Relaxed surfaces of Th2Cu7Ga3 (P2/m)

Miller indices refer to the conventional cell with roughly a = 5.2 Å, b = 4.2 Å, c = 9.0 Å, beta = 91.0°. A slab's termination, or an adsorbate's site, needn't be the most stable one. Unless it was free, the lattice is the bulk crystal's, which may come from another functional.

A (001) slab (7 Cu, 3 Ga and 2 Th atoms), relaxed in RPBE with the first 6 atoms held:
12
Lattice="4.2334 0 0 0 5.2306 0 0 0 23.2215" pbc="T T F"
Cu 0 3.928 6.795
Ga 2.117 2.601 7.278
Cu 2.117 5.154 7.441
Cu 0 1.266 7.766
Th 0 3.934 9.6
Ga 2.117 1.262 9.662
Cu 0 1.31 11.123
Cu 2.117 2.595 11.9
Cu 2.117 5.225 11.885
Cu 0 3.918 12.606
Th 0 1.298 13.982
Ga 2.117 3.917 14.157

A (001) slab with H added as an adsorbate (14 Cu, 6 Ga, 1 H and 4 Th atoms), relaxed in RPBE with the first 12 atoms held:
25
Lattice="4.2334 5.2306 0 -4.2334 5.2306 0 0 0 23.2215" pbc="T T F"
Cu 0 3.928 6.795
Cu 0 9.159 6.795
Ga -2.117 7.831 7.278
Ga 2.117 7.831 7.278
Cu -2.117 5.154 7.441
Cu 2.117 5.154 7.441
Cu 0 1.266 7.766
Cu 0 6.497 7.766
Th 0 3.934 9.6
Th 0 9.164 9.6
Ga -2.117 6.493 9.662
Ga 2.117 6.493 9.662
Cu 0.005 1.31 11.146
Cu -0.005 6.54 11.145
Cu -2.117 5.187 11.796
Cu 2.117 5.225 11.904
Cu -2.117 7.809 11.939
Cu 2.117 7.845 11.872
Cu -0.025 3.903 12.632
Cu 0.024 9.133 12.632
Th -0.119 1.286 14.025
Th 0.119 6.516 14.025
Ga 2.116 3.884 14.157
Ga -2.117 4.123 14.18
H 2.116 7.453 14.926

A (001) slab with Cl added as an adsorbate (1 Cl, 14 Cu, 6 Ga and 4 Th atoms), relaxed in RPBE with the first 12 atoms held:
25
Lattice="4.2334 5.2306 0 -4.2334 5.2306 0 0 0 23.2215" pbc="T T F"
Cu 0 3.928 6.795
Cu 0 9.159 6.795
Ga -2.117 7.831 7.278
Ga 2.117 7.831 7.278
Cu -2.117 5.154 7.441
Cu 2.117 5.154 7.441
Cu 0 1.266 7.766
Cu 0 6.497 7.766
Th 0 3.934 9.6
Th 0 9.164 9.6
Ga -2.117 6.493 9.662
Ga 2.117 6.493 9.662
Cu 0.013 1.307 11.169
Cu -0.014 6.537 11.169
Cu 2.117 5.215 11.794
Cu 2.116 7.844 11.779
Cu -2.117 5.247 11.964
Cu -2.117 7.81 11.98
Cu 0.002 3.917 12.614
Cu -0.003 9.148 12.615
Th 0.094 1.295 14.095
Ga -2.117 3.667 14.053
Ga 2.116 4.153 14.074
Th -0.095 6.525 14.095
Cl -2.117 6.503 16.171

A (001) slab with OH added as an adsorbate (14 Cu, 6 Ga, 1 H, 1 O and 4 Th atoms), relaxed in RPBE with the first 12 atoms held:
26
Lattice="4.2334 5.2306 0 -4.2334 5.2306 0 0 0 23.2215" pbc="T T F"
Cu 0 3.928 6.795
Cu 0 9.159 6.795
Ga -2.117 7.831 7.278
Ga 2.117 7.831 7.278
Cu -2.117 5.154 7.441
Cu 2.117 5.154 7.441
Cu 0 1.266 7.766
Cu 0 6.497 7.766
Th 0 3.934 9.6
Th 0 9.164 9.6
Ga -2.117 6.493 9.662
Ga 2.117 6.493 9.662
Cu 0.011 1.31 11.18
Cu -0.013 6.538 11.179
Cu -2.119 2.631 11.748
Cu 2.117 5.218 11.804
Cu -2.117 5.254 11.956
Cu -2.116 7.83 11.97
Cu -0.008 3.941 12.624
Cu 0.008 9.174 12.631
Ga -2.116 3.566 14.041
Th 0.191 1.312 14.115
Ga 2.116 4.19 14.092
Th -0.191 6.543 14.113
O -2.117 6.354 15.605
H -2.116 5.485 16.058

A (001) slab with OH added as an adsorbate (14 Cu, 6 Ga, 1 H, 1 O and 4 Th atoms), relaxed in RPBE with the first 12 atoms held:
26
Lattice="4.2334 5.2306 0 -4.2334 5.2306 0 0 0 23.2215" pbc="T T F"
Cu 0 3.928 6.795
Cu 0 9.159 6.795
Ga -2.117 7.831 7.278
Ga 2.117 7.831 7.278
Cu -2.117 5.154 7.441
Cu 2.117 5.154 7.441
Cu 0 1.266 7.766
Cu 0 6.497 7.766
Th 0 3.934 9.6
Th 0 9.164 9.6
Ga -2.117 6.493 9.662
Ga 2.117 6.493 9.662
Cu 0.001 6.541 11.098
Cu 0.001 1.304 11.205
Cu -2.101 5.224 11.864
Cu 2.104 5.224 11.861
Cu -2.106 7.826 11.872
Cu 2.109 7.828 11.866
Cu 0.002 3.876 12.606
Cu 0.002 9.186 12.591
Th 0.003 6.538 13.937
Ga -2.114 3.91 14.096
Ga 2.119 3.919 14.097
Th -0.005 1.299 14.302
O 0.025 1.314 16.419
H 0.037 1.31 17.385

A (001) slab (14 Cu, 6 Ga and 4 Th atoms), relaxed in RPBE with the first 12 atoms held:
24
Lattice="4.2334 5.2306 0 -4.2334 5.2306 0 0 0 23.2215" pbc="T T F"
Cu 0 3.928 6.795
Cu 0 9.159 6.795
Ga -2.117 7.831 7.278
Ga 2.117 7.831 7.278
Cu -2.117 5.154 7.441
Cu 2.117 5.154 7.441
Cu 0 1.266 7.766
Cu 0 6.497 7.766
Th 0 3.934 9.6
Th 0 9.164 9.6
Ga -2.117 6.493 9.662
Ga 2.117 6.493 9.662
Cu 0 1.317 11.12
Cu 0 6.548 11.12
Cu -2.117 5.226 11.887
Cu 2.117 5.227 11.888
Cu -2.117 7.835 11.903
Cu 2.117 7.833 11.904
Cu 0 3.915 12.608
Cu 0 9.146 12.608
Th -0.001 1.297 13.98
Th 0.001 6.528 13.98
Ga -2.117 3.923 14.166
Ga 2.117 3.92 14.167
